Relaxed point defects in SiMo4Se8 (F-43m)

Each is one defect in a periodic cell, named by the atoms that it adds and removes. Nearby atoms may have rearranged, and its site needn't be the most stable one. Unless it was free, the lattice is the bulk crystal's, which may come from another functional.

One Mo vacancy (Mo19Se40Si5), relaxed in r2SCAN+rVV10:
64
Lattice="0 -10.1539 0 10.1539 5.077 5.077 -5.077 -5.077 10.1539" pbc="T T T"
Si 0.023 -10.095 0.05
Mo 0.986 -4.053 0.992
Se 1.382 -6.437 1.405
Se 1.369 -1.346 1.358
Se -1.385 -11.526 3.687
Se 1.403 -8.759 3.703
Se 3.674 -6.48 3.679
Se -1.356 -6.417 3.73
Se 1.336 -3.72 3.715
Se 3.75 -1.349 3.749
Se 6.428 1.354 3.704
Se 6.424 -3.727 3.903
Mo -0.986 -9.146 4.094
Mo 6.045 -6.078 4.079
Mo 4.074 -4.109 4.079
Mo 1.008 -0.994 4.079
Si -0.006 -5.078 5.077
Si 5.115 0.02 5.123
Mo 4.074 -6.079 6.05
Mo -0.98 -11.157 6.079
Mo 1.011 -9.174 6.087
Mo 9.149 -0.967 6.087
Se 3.705 -8.802 6.445
Se 1.336 -6.443 6.436
Se 6.425 -6.258 6.43
Se -1.343 -3.722 6.43
Se 3.899 -3.727 6.429
Se 8.857 -3.709 6.438
Se 6.429 -1.284 6.44
Se -1.374 -8.771 6.484
Se 1.417 -1.42 6.457
Se 8.745 1.431 6.459
Se -3.705 -13.867 8.805
Se -1.342 -11.506 8.807
Se 1.355 -8.807 8.817
Se -3.693 -8.75 8.755
Se -1.383 -6.469 8.771
Se 3.75 -6.403 8.816
Se 1.43 -3.716 8.753
Se 3.698 -1.38 8.774
Se 6.446 1.439 8.773
Se 6.436 -3.709 8.864
Mo -4.082 -11.138 9.169
Mo 4.069 -9.141 9.182
Mo 1.008 -6.09 9.174
Mo -0.971 -4.082 9.151
Mo 6.079 -0.962 9.165
Si -0.001 -10.158 10.155
Si 5.129 -5.024 10.181
Mo 1.013 -4.091 11.149
Mo -0.993 -6.069 11.158
Mo 4.09 -0.99 11.165
Mo 6.064 1.024 11.167
Se 1.357 -11.518 11.492
Se -1.364 -8.8 11.493
Se 6.436 -6.425 11.527
Se -1.376 -3.678 11.536
Se 3.723 -3.716 11.523
Se 3.667 -8.768 11.582
Se 1.384 -6.486 11.573
Se 6.482 -1.361 11.55
Se 3.683 -6.457 13.858
Se 3.729 -1.317 13.908
Mo 4.074 -4.063 14.235
